Relaxed crystal structures

CoIr (P-6m2), no spin, relaxed in r2SCAN:
{"group": "P-6m2", "cell": {"a": 2.657, "c": 4.04}, "sites": [["Co", "1a", 0, 0, 0], ["Ir", "1d", "1/3", "2/3", 0.5]]}
